Relaxed point defects in Ca11Al14O32 (C2)

Each is one defect in a periodic cell, named by the atoms that it adds and removes. Nearby atoms may have rearranged, and its site needn't be the most stable one. Unless it was free, the lattice is the bulk crystal's, which may come from another functional.

Ni in place of one Al atom (Al13Ca11NiO32, charge -1, atomic moments summing to 1.9 μB), loosely relaxed in r2SCAN:
57
Lattice="0.0774 -5.9932 8.4852 0.0774 5.9932 8.4852 -8.4858 -5.9932 -0.0007" pbc="T T T"
Ca -3.056 -1.646 1.165
O -7.094 -5.782 1.894
O -6.143 -3.457 2.922
O -4.594 -1.244 2.915
Al -7.377 -4.662 3.181
O -2.734 0.679 3.864
Ca -4.204 -3.283 4.246
Al -4.194 -0.151 4.237
O -7.211 -5.373 4.759
Ca -7.42 -7.712 5.157
Ca -1.093 1.35 5.405
O -2.259 -3.465 5.569
O -3.795 -1.246 5.554
O -5.193 -3.866 6.339
Al -6.601 -4.885 6.361
Al -2.359 -1.886 6.363
O -0.919 -0.945 6.377
O -8.079 -4.361 7.116
O -6.389 -6.427 7.195
O -3.605 -7.023 7.275
Ca -5.332 -1.608 7.282
Al -5.209 -7.69 7.39
Ca -3.233 -4.689 7.538
O -6.208 0.608 7.484
O -3.055 -2.346 7.93
O -1.284 4.049 8.231
Ca 0.072 -0.268 8.481
Ca -8.407 -0.022 8.475
Ni -8.369 -3.177 8.594
O -7.013 -1.863 8.683
O -5.274 -8.339 9.026
Ca -5.103 1.313 9.437
O -2.092 -5.431 9.484
Al -3.133 -1.729 9.576
O -4.716 -1.022 9.696
O -1.942 -0.487 9.802
O -0.276 1.534 9.909
Al -6.353 -1.436 10.252
Al -5.958 -7.878 10.599
O -7.4 -6.941 10.59
Al -1.764 1.047 10.648
O -3.144 2.1 10.636
O -2.724 -2.907 10.741
Al -2.043 -4.483 10.942
O -0.421 -4.035 11.548
Ca -7.238 -4.688 11.594
O -6.775 -2.447 11.562
Ca -0.925 -1.741 11.782
O -1.148 0.581 12.245
O -5.568 -5.3 13.113
O -1.519 -2.431 13.838
Al -0.952 1.318 13.803
O -7.83 -4.04 13.894
Al -6.198 -4.452 14.506
O -5.562 -2.852 14.689
O -1.236 0.204 15.092
Al -1.891 -1.454 15.184

Ni in place of one Al atom (Al13Ca11NiO32, charge +1, atomic moments summing to 3.7 μB), relaxed in r2SCAN:
57
Lattice="0.0774 -5.9932 8.4852 0.0774 5.9932 8.4852 -8.4858 -5.9932 -0.0007" pbc="T T T"
Ca -3.089 -1.742 1.167
O -7.132 -5.818 1.874
O -6.151 -3.471 2.91
O -4.581 -1.251 2.917
Al -7.368 -4.689 3.174
O -2.733 0.675 3.897
Ca -4.192 -3.292 4.226
Al -4.228 -0.169 4.253
O -7.263 -5.354 4.78
Ca -7.414 -7.728 5.185
Ca -1.092 1.328 5.401
O -2.257 -3.469 5.58
O -3.785 -1.238 5.573
O -5.193 -3.856 6.313
Al -6.597 -4.872 6.353
Al -2.345 -1.883 6.374
O -0.914 -0.92 6.419
O -6.38 -6.396 7.205
O -8.037 -4.249 7.167
O -3.585 -7.047 7.326
Ca -5.344 -1.648 7.279
Al -5.214 -7.683 7.414
Ca -3.286 -4.685 7.429
O -6.263 0.53 7.475
O -3.051 -2.366 7.944
O -1.23 3.937 8.199
Ca -8.332 -0.014 8.411
Ca -8.377 -6.315 8.491
Al -8.403 -3.17 8.486
O -7.078 -2.073 8.769
O -5.282 -8.329 9.048
Ca -5.122 1.321 9.418
O -2.075 -5.451 9.468
Al -3.139 -1.661 9.541
O -4.749 -1.035 9.665
O -1.897 -0.473 9.804
O -0.294 1.723 9.788
Al -6.362 -1.469 10.285
Al -5.972 -7.871 10.616
O -7.399 -6.901 10.595
Al -1.73 1.098 10.605
O -3.143 2.099 10.59
O -2.768 -2.832 10.795
Ni -2.084 -4.456 10.9
Ca -7.216 -4.648 11.596
O -0.402 -3.989 11.554
O -6.746 -2.444 11.62
Ca -0.881 -1.695 11.81
O -1.091 0.647 12.192
O -5.571 -5.286 13.113
O -1.519 -2.453 13.839
Al -0.945 1.318 13.796
O -7.829 -4.048 13.913
Al -6.205 -4.468 14.521
O -5.572 -2.875 14.753
O -1.235 0.176 15.082
Al -1.903 -1.47 15.18

Ni in place of one Al atom (Al13Ca11NiO32, charge -3), loosely relaxed in r2SCAN:
57
Lattice="0.0774 -5.9932 8.4852 0.0774 5.9932 8.4852 -8.4858 -5.9932 -0.0007" pbc="T T T"
Ca -3.016 -1.717 1.124
O -7.141 -5.771 1.924
O -4.541 -1.247 2.927
O -6.108 -3.481 2.972
Al -7.376 -4.666 3.248
O -2.686 0.688 3.947
Ca -4.101 -3.343 4.229
Al -4.167 -0.15 4.261
O -7.274 -5.413 4.817
Ca -7.497 -7.686 5.298
Ca -1.009 1.593 5.543
O -2.171 -3.38 5.613
O -3.881 -1.284 5.574
O -4.928 -4.163 6.224
O -7.496 -3.207 6.333
Al -6.579 -4.77 6.378
Al -2.438 -1.828 6.435
O -1.001 -0.874 6.498
O -6.486 -6.436 7.146
Ca -5.694 -1.912 7.098
O -3.667 -6.98 7.347
Al -5.269 -7.653 7.44
O -6.278 0.458 7.437
Ca -3.167 -4.674 7.607
O -3.185 -2.311 7.975
Ni -8.109 -3.67 8.072
O -1.333 3.903 8.132
Ca -8.374 -6.301 8.541
Ca -8.402 -0.332 8.494
O -6.948 -2.04 8.904
O -5.337 -8.311 9.074
Ca -5.173 1.286 9.402
O -1.994 -5.516 9.577
Al -3.166 -1.69 9.62
O -1.899 -0.493 9.824
O -0.22 1.648 9.77
O -4.67 -0.91 9.993
Al -6.326 -1.426 10.387
Al -1.696 1.123 10.527
O -3.135 2.098 10.554
Al -5.943 -7.879 10.682
O -7.377 -6.924 10.697
O -2.691 -2.951 10.685
Al -1.984 -4.504 11.002
Ca -7.213 -4.548 11.509
O -0.394 -3.962 11.621
O -6.726 -2.355 11.769
Ca -0.949 -1.679 11.787
O -1.143 0.712 12.181
O -5.527 -5.241 13.072
O -1.807 -2.337 13.734
Al -0.947 1.336 13.799
O -7.813 -4.075 13.883
Al -6.207 -4.51 14.512
O -5.598 -2.917 14.834
O -1.267 0.191 15.066
Al -1.982 -1.455 15.178

Ni in place of one Al atom (Al13Ca11NiO32, charge -2, atomic moments summing to 1.3 μB), loosely relaxed in r2SCAN:
57
Lattice="0.0774 -5.9932 8.4852 0.0774 5.9932 8.4852 -8.4858 -5.9932 -0.0007" pbc="T T T"
Ca -3.014 -1.706 1.147
O -7.089 -5.732 1.89
O -6.17 -3.418 2.935
O -4.569 -1.264 2.907
Al -7.385 -4.639 3.191
O -2.743 0.682 3.872
Ca -4.212 -3.3 4.233
Al -4.201 -0.16 4.223
O -7.224 -5.373 4.753
Ca -7.445 -7.703 5.207
Ca -1.112 1.361 5.413
O -2.267 -3.474 5.585
O -3.811 -1.252 5.551
O -5.202 -3.88 6.285
Al -6.614 -4.896 6.367
Al -2.378 -1.893 6.37
O -0.943 -0.949 6.389
O -8.119 -4.393 7.079
O -6.406 -6.463 7.153
O -3.598 -7.049 7.265
Ca -5.34 -1.649 7.294
Al -5.208 -7.7 7.383
O -6.188 0.589 7.439
Ca -3.279 -4.715 7.561
O -3.087 -2.348 7.934
O -1.248 3.991 8.24
Ca -8.392 -6.192 8.513
Ca 0.034 5.932 8.5
Ni -7.953 -3.295 8.658
O -6.985 -1.741 8.72
O -5.284 -8.337 9.023
Ca -5.135 1.324 9.406
O -2.091 -5.451 9.5
Al -3.132 -1.723 9.579
O -4.684 -0.972 9.753
O -1.922 -0.498 9.788
O -0.355 1.602 9.919
Al -6.324 -1.384 10.294
Al -5.955 -7.851 10.596
O -7.406 -6.929 10.601
Al -1.801 1.047 10.639
O -3.211 2.061 10.634
O -2.715 -2.906 10.736
Al -2.054 -4.488 10.947
Ca -7.193 -4.603 11.473
O -0.435 -4.034 11.554
O -6.775 -2.35 11.625
Ca -0.923 -1.727 11.775
O -1.224 0.567 12.248
O -5.572 -5.292 13.064
O -1.522 -2.419 13.821
Al -0.966 1.299 13.798
O -7.843 -4.055 13.859
Al -6.209 -4.469 14.467
O -5.57 -2.874 14.695
O -1.237 0.196 15.105
Al -1.859 -1.489 15.214

Ni in place of one Al atom (Al13Ca11NiO32, atomic moments summing to 2.8 μB), relaxed in r2SCAN:
57
Lattice="0.0774 -5.9932 8.4852 0.0774 5.9932 8.4852 -8.4858 -5.9932 -0.0007" pbc="T T T"
Ca -3.085 -1.655 1.185
O -7.119 -5.821 1.891
O -6.127 -3.481 2.908
O -4.616 -1.24 2.923
Al -7.359 -4.685 3.188
O -2.691 0.584 3.894
Ca -4.196 -3.28 4.238
Al -4.209 -0.167 4.255
O -7.211 -5.378 4.785
Ca -7.425 -7.73 5.18
Ca -1.094 1.341 5.354
O -2.25 -3.472 5.576
O -3.809 -1.259 5.577
O -5.192 -3.856 6.339
Al -6.59 -4.878 6.367
Al -2.352 -1.884 6.366
O -0.91 -0.935 6.407
O -6.394 -6.399 7.231
O -8.04 -4.249 7.162
O -3.597 -7.044 7.314
Ca -5.338 -1.642 7.3
Al -5.22 -7.681 7.418
Ca -3.246 -4.682 7.487
O -6.265 0.545 7.49
O -3.052 -2.35 7.933
O -1.248 3.922 8.2
Ca -8.407 -6.31 8.486
Al 0.077 2.826 8.48
O -7.091 -2.066 8.769
O -5.284 -8.334 9.046
O -2.049 -5.463 9.388
Ca -5.106 1.316 9.433
Al -3.13 -1.667 9.548
O -4.756 -1.04 9.653
O -1.946 -0.396 9.735
O -0.275 1.733 9.793
Al -6.362 -1.472 10.283
Al -5.982 -7.88 10.612
O -7.412 -6.914 10.575
Al -1.731 1.125 10.594
O -3.127 2.15 10.613
O -2.719 -2.807 10.762
Ni -2.059 -4.49 10.9
Ca -7.213 -4.671 11.597
O -0.367 -3.976 11.614
O -6.751 -2.457 11.613
Ca -0.929 -1.737 11.804
O -1.097 0.644 12.175
O -5.558 -5.283 13.127
O -1.538 -2.461 13.848
Al -0.95 1.307 13.782
O -7.831 -4.06 13.9
Al -6.21 -4.47 14.529
O -5.592 -2.867 14.753
O -1.232 0.162 15.061
Al -1.913 -1.478 15.178
Ca -8.31 -5.987 16.942

V in place of one Al atom (Al13Ca11O32V, charge +2), loosely relaxed in r2SCAN:
57
Lattice="0.0774 -5.9932 8.4852 0.0774 5.9932 8.4852 -8.4858 -5.9932 -0.0007" pbc="T T T"
Ca -3.098 -1.806 1.128
O -7.144 -5.806 1.865
O -6.177 -3.45 2.922
O -4.548 -1.262 2.902
Al -7.348 -4.695 3.173
Ca -4.173 -3.308 4.205
Al -4.267 -0.199 4.257
O -7.356 -5.317 4.786
Ca -7.411 -7.729 5.208
Ca -1.105 1.32 5.543
O -2.26 -3.459 5.585
O -3.769 -1.216 5.575
Al -6.606 -4.868 6.342
O -5.197 -3.865 6.271
Al -2.344 -1.882 6.388
O -0.933 -0.891 6.451
O -6.376 -6.407 7.161
O -8.024 -4.253 7.194
O -3.573 -7.058 7.325
Ca -5.345 -1.668 7.273
Al -5.205 -7.688 7.397
Ca -3.32 -4.693 7.391
O -6.243 0.506 7.454
O -3.056 -2.372 7.952
O -1.216 3.942 8.184
Ca -8.293 -0.032 8.359
Ca -8.345 -6.32 8.511
Al -8.396 -3.166 8.504
O -7.065 -2.075 8.78
O -5.294 -8.321 9.039
Ca -5.137 1.324 9.388
Al -3.142 -1.649 9.534
O -2.094 -5.404 9.56
O -4.74 -1.02 9.684
O -0.309 1.718 9.788
O -1.863 -0.532 9.88
Al -6.357 -1.457 10.293
Al -5.96 -7.86 10.613
O -7.382 -6.884 10.617
Al -1.735 1.087 10.61
O -3.164 2.062 10.561
O -2.816 -2.94 10.725
V -2.06 -4.449 10.955
O -0.441 -4.019 11.461
Ca -7.223 -4.604 11.596
O -6.744 -2.411 11.639
Ca -0.803 -1.602 11.852
O -1.087 0.675 12.204
O -2.71 -5.267 12.33
O -5.586 -5.29 13.093
O -1.496 -2.467 13.812
Al -0.939 1.338 13.811
O -7.825 -4.033 13.935
Al -6.197 -4.471 14.515
O -5.539 -2.892 14.742
O -1.246 0.181 15.081
Al -1.894 -1.479 15.154

V in place of one Al atom (Al13Ca11O32V, atomic moments summing to 1.8 μB), loosely relaxed in r2SCAN:
57
Lattice="0.0774 -5.9932 8.4852 0.0774 5.9932 8.4852 -8.4858 -5.9932 -0.0007" pbc="T T T"
Ca -3.097 -1.669 1.162
O -7.136 -5.809 1.891
O -6.121 -3.48 2.913
O -4.61 -1.246 2.93
Al -7.349 -4.683 3.209
O -2.671 0.541 3.931
Ca -4.193 -3.282 4.237
Al -4.204 -0.184 4.273
O -7.189 -5.397 4.794
Ca -7.438 -7.736 5.187
Ca -1.089 1.337 5.384
O -2.246 -3.471 5.572
O -3.824 -1.278 5.592
O -5.188 -3.863 6.337
Al -6.584 -4.883 6.372
Al -2.355 -1.887 6.371
O -0.912 -0.94 6.422
O -6.391 -6.396 7.246
O -8.03 -4.246 7.167
O -3.607 -7.06 7.297
Ca -5.345 -1.655 7.302
Al -5.229 -7.687 7.419
Ca -3.255 -4.697 7.457
O -6.274 0.534 7.487
O -3.075 -2.348 7.93
O -1.248 3.916 8.189
Ca -8.402 -6.305 8.491
Al -8.404 -3.162 8.48
O -7.091 -2.057 8.775
O -5.287 -8.334 9.05
O -2.101 -5.491 9.341
Ca -5.113 1.32 9.438
Al -3.125 -1.625 9.53
O -4.76 -1.028 9.669
O -1.954 -0.343 9.682
O -0.263 1.749 9.8
Al -6.369 -1.458 10.291
Al -5.979 -7.879 10.619
O -7.407 -6.91 10.585
Al -1.731 1.146 10.582
O -3.133 2.161 10.61
O -2.639 -2.747 10.722
V -2.061 -4.507 10.885
Ca -7.203 -4.663 11.597
O -6.754 -2.447 11.619
O -0.349 -3.964 11.687
Ca -0.9 -1.721 11.824
O -1.108 0.65 12.162
O -5.541 -5.272 13.123
O -1.557 -2.472 13.843
Al -0.953 1.303 13.772
O -7.83 -4.076 13.889
Al -6.212 -4.479 14.527
O -5.613 -2.873 14.762
O -1.234 0.15 15.041
Al -1.921 -1.486 15.171
Ca -8.32 -6 16.926

V in place of one Al atom (Al13Ca11O32V, charge +1, atomic moments summing to 0.9 μB), loosely relaxed in r2SCAN:
57
Lattice="0.0774 -5.9932 8.4852 0.0774 5.9932 8.4852 -8.4858 -5.9932 -0.0007" pbc="T T T"
Ca -3.088 -1.751 1.144
O -7.133 -5.813 1.871
O -6.161 -3.461 2.906
O -4.569 -1.257 2.91
Al -7.374 -4.68 3.167
O -2.737 0.666 3.891
Ca -4.189 -3.295 4.217
Al -4.224 -0.182 4.258
O -7.285 -5.343 4.772
Ca -7.41 -7.728 5.188
Ca -1.094 1.325 5.415
O -2.257 -3.47 5.579
O -3.792 -1.25 5.579
Al -6.597 -4.879 6.341
O -5.19 -3.869 6.303
Al -2.349 -1.888 6.379
O -0.922 -0.918 6.426
O -6.384 -6.416 7.172
O -8.026 -4.26 7.172
O -3.581 -7.062 7.301
Ca -5.346 -1.657 7.28
Al -5.208 -7.693 7.397
Ca -3.286 -4.702 7.417
O -6.273 0.518 7.47
O -3.048 -2.373 7.952
O -1.228 3.922 8.179
Ca -8.342 -0.033 8.406
Ca -8.373 -6.313 8.487
Al -8.398 -3.175 8.483
O -7.075 -2.077 8.774
O -5.285 -8.322 9.039
Ca -5.133 1.324 9.404
O -2.077 -5.483 9.471
Al -3.14 -1.649 9.542
O -4.749 -1.018 9.655
O -1.884 -0.48 9.815
O -0.293 1.727 9.787
Al -6.357 -1.462 10.284
Al -5.964 -7.863 10.611
O -7.389 -6.89 10.589
Al -1.73 1.101 10.599
O -3.151 2.091 10.577
O -2.804 -2.837 10.788
V -2.105 -4.448 10.878
O -0.421 -4.003 11.514
Ca -7.211 -4.638 11.593
O -6.731 -2.436 11.623
Ca -0.853 -1.665 11.812
O -1.088 0.658 12.186
O -5.579 -5.309 13.108
O -1.487 -2.453 13.818
Al -0.942 1.322 13.792
O -7.827 -4.043 13.91
Al -6.207 -4.483 14.515
O -5.559 -2.898 14.747
O -1.235 0.173 15.07
Al -1.894 -1.481 15.155

Pd in place of one Al atom (Al13Ca11O32Pd, charge -1), loosely relaxed in r2SCAN:
57
Lattice="0.0774 -5.9932 8.4852 0.0774 5.9932 8.4852 -8.4858 -5.9932 -0.0007" pbc="T T T"
Ca -3.144 -1.363 1.372
O -7.074 -5.869 1.893
O -3.171 -3.692 2.239
O -6.112 -3.585 2.908
O -4.787 -1.309 3.017
Al -7.337 -4.778 3.244
O -0.372 2.001 3.402
O -2.416 0.006 3.605
Al -4.085 -0.181 4.138
Ca -4.218 -3.254 4.254
O -7.144 -5.51 4.824
Ca -7.501 -7.79 5.172
Ca -1.191 1.246 5.352
O -2.194 -3.461 5.509
O -3.794 -1.216 5.536
O -5.297 -3.822 6.316
Al -2.349 -1.885 6.294
Al -6.657 -4.896 6.411
O -0.896 -0.964 6.421
O -8.129 -4.231 7.161
O -3.64 -7.051 7.345
Ca -5.308 -1.663 7.267
O -6.429 -6.356 7.367
O -6.15 0.532 7.442
Al -5.267 -7.663 7.489
Ca -3.416 -4.649 7.511
O -3.163 -2.289 7.799
O -1.225 4.052 8.329
Ca -8.206 0.027 8.393
Ca -0.011 -0.364 8.546
Al 0.057 2.854 8.508
O -7.056 -2.069 8.751
O -5.327 -8.408 9.072
Al -2.998 -1.601 9.396
O -2.216 -0.023 9.439
Ca -4.896 1.265 9.511
O -3.466 -5.112 9.633
O -4.667 -1.204 9.802
O -0.225 1.757 9.841
O -1.767 -2.581 10.089
Al -6.324 -1.535 10.3
Al -6.047 -7.977 10.621
O -7.455 -6.971 10.626
Al -1.747 1.226 10.591
Pd -1.989 -4.469 10.801
Ca -7.084 -4.73 11.55
O -6.784 -2.5 11.621
Ca -0.796 -1.8 11.943
O -1.16 0.572 12.149
O -5.276 -5.081 13.071
O -7.766 -4.241 13.837
Al -0.951 1.254 13.761
O -1.634 -2.506 13.968
Al -6.1 -4.458 14.482
O -5.684 -2.806 14.786
O -1.242 0.179 15.122
Al -1.946 -1.465 15.28

Pd in place of one Al atom (Al13Ca11O32Pd, charge +1, atomic moments summing to 1.8 μB), loosely relaxed in r2SCAN:
57
Lattice="0.0774 -5.9932 8.4852 0.0774 5.9932 8.4852 -8.4858 -5.9932 -0.0007" pbc="T T T"
Ca -3.164 -1.686 1.207
O -7.153 -5.829 1.862
O -3.215 -3.804 2.164
O -6.186 -3.516 2.913
O -4.669 -1.306 2.945
Al -7.379 -4.745 3.218
O -2.489 0.233 3.822
Ca -4.218 -3.299 4.224
Al -4.172 -0.22 4.207
O -7.243 -5.423 4.816
Ca -7.464 -7.759 5.202
O -2.231 -3.469 5.537
Ca -1.107 1.286 5.473
O -3.805 -1.262 5.555
O -5.251 -3.842 6.285
Al -2.348 -1.893 6.334
Al -6.632 -4.88 6.385
O -0.914 -0.94 6.441
O -8.068 -4.228 7.199
O -3.603 -7.073 7.336
O -6.387 -6.367 7.285
Ca -5.309 -1.688 7.271
Al -5.239 -7.675 7.439
Ca -3.398 -4.68 7.365
O -6.126 0.521 7.428
O -3.126 -2.341 7.865
Ca -8.162 -0.008 8.291
O -1.209 4.036 8.284
Al -8.404 -3.128 8.521
Ca 0.074 -0.306 8.521
O -7.042 -2.055 8.756
O -5.313 -8.38 9.051
Al -3.065 -1.585 9.437
Ca -5.031 1.28 9.471
O -3.201 -5.262 9.603
O -2.033 -0.201 9.57
O -4.706 -1.115 9.775
O -0.252 1.789 9.847
O -2.029 -2.687 10.317
Al -6.356 -1.486 10.307
Al -6.019 -7.922 10.609
O -7.423 -6.919 10.612
Al -1.73 1.18 10.605
Pd -2.102 -4.5 10.887
Ca -7.161 -4.658 11.579
O -6.777 -2.446 11.639
O -0.409 -4.017 11.789
Ca -0.75 -1.697 11.932
O -1.121 0.617 12.179
O -5.38 -5.144 13.047
Al -0.941 1.292 13.787
O -7.78 -4.168 13.896
O -1.536 -2.474 13.914
Al -6.111 -4.457 14.48
O -5.612 -2.83 14.747
O -1.252 0.2 15.127
Al -1.909 -1.462 15.234

Pd in place of one Al atom (Al13Ca11O32Pd, charge -3), loosely relaxed in r2SCAN:
57
Lattice="0.0774 -5.9932 8.4852 0.0774 5.9932 8.4852 -8.4858 -5.9932 -0.0007" pbc="T T T"
Ca -2.627 -1.088 1.732
O -6.985 -5.813 1.91
O -6.077 -3.487 2.847
O -4.626 -1.276 2.909
Al -7.444 -4.582 3.12
O -2.483 0.104 3.746
Ca -4.243 -3.291 4.198
Al -4.103 -0.225 4.227
O -7.236 -5.434 4.703
Ca -7.444 -7.733 5.119
Ca -1.183 1.208 5.253
O -2.229 -3.568 5.582
O -3.831 -1.332 5.591
Al -6.684 -4.88 6.292
O -5.29 -3.846 6.28
Al -2.356 -1.959 6.364
O -0.901 -1.037 6.374
O -6.469 -6.406 7.148
O -8.109 -4.241 7.137
O -3.709 -6.936 7.34
Ca -5.335 -1.642 7.303
Al -5.277 -7.673 7.405
Ca -3.324 -4.673 7.429
O -6.198 0.553 7.412
O -3.069 -2.384 7.928
Ca -8.353 -11.835 8.444
O -1.263 3.993 8.399
Ca 0.068 -0.38 8.493
Al 0.046 2.839 8.479
O -7.084 -2.088 8.736
O -5.428 -8.441 8.946
O -2.009 -5.302 9.012
Ca -5.035 1.327 9.447
O -4.772 -1.036 9.515
O -2.039 -0.268 9.508
Al -3.123 -1.663 9.556
O -0.256 1.741 9.796
Al -6.331 -1.47 10.239
O -7.195 -6.706 10.404
Al -5.955 -7.892 10.526
Pd -1.099 -4.193 10.473
Al -1.735 1.119 10.54
O -3.113 2.136 10.719
O -2.949 -2.563 10.972
Ca -7.157 -4.715 11.535
O -6.756 -2.476 11.554
O -1.099 0.583 12.106
O -0.102 -3.442 12.167
Ca -1.493 -1.787 12.329
O -5.395 -5.222 13.083
Al -0.935 1.202 13.728
O -7.807 -4.159 13.844
O -2.037 -2.827 14.261
Al -6.144 -4.457 14.464
O -5.621 -2.82 14.669
O -1.196 -0.116 14.827
Al -2.054 -1.573 15.408

Pd in place of one Al atom (Al13Ca11O32Pd, charge -2, atomic moments summing to 0.8 μB), loosely relaxed in r2SCAN:
57
Lattice="0.0774 -5.9932 8.4852 0.0774 5.9932 8.4852 -8.4858 -5.9932 -0.0007" pbc="T T T"
Ca -3.179 -1.649 1.037
O -7.026 -5.713 1.831
O -4.547 -1.181 3.029
O -6.223 -3.327 3.082
Al -7.39 -4.61 3.153
O -2.693 0.752 3.884
Ca -4.16 -3.28 4.153
Al -4.147 -0.071 4.332
O -7.378 -5.294 4.754
Ca -7.375 -7.768 5.442
Ca -1.081 1.328 5.426
O -2.236 -3.411 5.518
O -3.793 -1.172 5.657
O -5.179 -3.902 6.23
Al -6.607 -4.895 6.312
Al -2.357 -1.881 6.399
O -0.93 -0.914 6.455
O -6.642 -9.389 7.05
Pd -4.886 -8.359 7.1
O -6.464 -6.417 7.083
O -3.359 -7.031 7.24
O -7.994 -4.216 7.235
O -6.653 -0.075 7.155
Ca -5.358 -1.848 7.331
Ca -3.267 -4.783 7.445
O -3.041 -2.438 7.938
O -1.04 4.027 8.232
Ca -8.204 -6.376 8.492
Ca 0.018 -5.887 8.535
Al -8.324 -3.173 8.591
O -6.884 -2.324 9.063
Ca -5.202 1.519 9.114
O -5.29 -8.226 9.221
O -2.173 -5.4 9.468
Al -3.083 -1.669 9.518
O -4.656 -0.905 9.584
O -1.821 -0.465 9.644
O -0.308 1.775 9.914
Al -6.192 -1.343 10.368
O -3.206 2.115 10.432
Al -1.82 1.073 10.522
Al -5.958 -7.763 10.735
O -7.351 -6.729 10.727
O -2.747 -2.821 10.748
Al -2.082 -4.424 10.912
Ca -6.928 -4.39 11.434
O -0.424 -3.997 11.374
O -6.461 -2.187 11.827
Ca -0.872 -1.691 11.754
O -1.586 0.515 12.175
O -5.449 -5.079 13.14
O -7.908 -4.23 13.451
Al -1.059 1.274 13.64
O -1.26 -2.428 13.833
Al -6.535 -4.776 14.484
O -1.144 0.254 15.05
Al -1.692 -1.448 15.158

Pd in place of one Al atom (Al13Ca11O32Pd, atomic moments summing to 0.9 μB), loosely relaxed in r2SCAN:
57
Lattice="0.0774 -5.9932 8.4852 0.0774 5.9932 8.4852 -8.4858 -5.9932 -0.0007" pbc="T T T"
Ca -3.179 -1.532 1.272
O -7.123 -5.848 1.873
O -3.183 -3.729 2.195
O -6.146 -3.559 2.906
O -4.731 -1.317 2.998
Al -7.369 -4.759 3.229
O -0.43 1.994 3.368
O -2.445 0.153 3.691
Ca -4.214 -3.275 4.24
Al -4.117 -0.193 4.173
O -7.187 -5.473 4.818
Ca -7.487 -7.777 5.173
Ca -1.146 1.263 5.404
O -2.218 -3.475 5.531
O -3.772 -1.223 5.553
O -5.274 -3.819 6.296
Al -2.337 -1.899 6.326
Al -6.643 -4.879 6.392
O -0.886 -0.972 6.433
O -8.101 -4.23 7.176
O -3.623 -7.074 7.339
O -6.391 -6.339 7.338
Ca -5.294 -1.671 7.268
Ca -3.42 -4.681 7.44
O -6.136 0.528 7.437
Al -5.259 -7.665 7.466
O -3.126 -2.329 7.848
Ca -8.184 0.005 8.334
O -1.221 4.042 8.32
Ca 0.043 -0.318 8.526
Al 0.07 2.859 8.514
O -7.047 -2.06 8.743
O -5.315 -8.384 9.067
Al -3.034 -1.584 9.426
O -2.131 -0.094 9.47
Ca -4.962 1.276 9.493
O -3.374 -5.199 9.608
O -4.692 -1.148 9.779
O -0.227 1.767 9.843
O -1.928 -2.624 10.27
Al -6.344 -1.506 10.296
Al -6.035 -7.952 10.623
O -7.444 -6.952 10.621
Al -1.738 1.206 10.589
Pd -2.044 -4.489 10.788
Ca -7.115 -4.698 11.563
O -6.778 -2.477 11.618
Ca -0.75 -1.76 11.982
O -1.156 0.587 12.158
O -5.317 -5.106 13.064
Al -0.952 1.264 13.768
O -7.776 -4.218 13.855
O -1.586 -2.504 13.961
Al -6.11 -4.458 14.481
O -5.673 -2.813 14.778
O -1.248 0.18 15.12
Al -1.928 -1.471 15.266

Pd in place of one Al atom (Al13Ca11O32Pd, charge +3), loosely relaxed in r2SCAN:
57
Lattice="0.0774 -5.9932 8.4852 0.0774 5.9932 8.4852 -8.4858 -5.9932 -0.0007" pbc="T T T"
Ca -3.098 -1.629 1.291
O -7.136 -5.925 2.068
O -6.103 -3.547 2.917
O -4.662 -1.241 2.952
Al -7.379 -4.677 3.261
O -2.686 0.606 3.829
Al -4.166 -0.162 4.242
Ca -4.18 -3.299 4.281
O -7.31 -5.266 4.919
Ca -7.464 -7.597 5.291
Ca -1.183 1.235 5.433
O -3.69 -1.253 5.526
O -2.213 -3.514 5.587
O -5.175 -3.775 6.409
Al -2.294 -1.928 6.355
O -0.859 -0.96 6.424
Al -6.56 -4.79 6.456
Ca -5.242 -1.505 7.114
O -6.382 -6.34 7.287
O -8.072 -4.136 7.257
Al -5.167 -7.628 7.442
O -3.5 -7.062 7.379
Ca -3.231 -4.667 7.544
O -6.207 0.848 7.57
O -2.975 -2.361 7.918
O -7.165 -1.535 8.304
O -1.259 3.801 8.306
Ca -8.355 -11.555 8.498
Ca 0.046 -0.549 8.551
Pd -8.193 -3.099 8.885
O -5.263 -8.33 9.05
O -2.022 -5.474 9.456
O -4.744 -1.067 9.533
Ca -4.989 1.356 9.499
Al -3.159 -1.798 9.553
O -0.373 1.327 9.738
Al -6.381 -1.371 9.925
O -1.977 -0.592 9.953
O -7.093 -2.891 10.501
Al -5.977 -7.95 10.627
O -7.456 -7.06 10.632
O -2.819 -3.026 10.694
Al -1.806 0.972 10.72
O -3.088 2.119 10.685
Al -2.012 -4.536 10.929
O -0.413 -4.047 11.527
Ca -7.2 -4.98 11.623
Ca -0.939 -1.808 11.815
O -1.035 0.553 12.248
O -5.505 -5.282 13.202
O -7.773 -3.955 13.816
Al -0.877 1.314 13.808
O -1.483 -2.521 13.956
Al -6.154 -4.326 14.508
O -5.562 -2.699 14.653
O -1.112 0.172 15.117
Al -1.813 -1.435 15.24
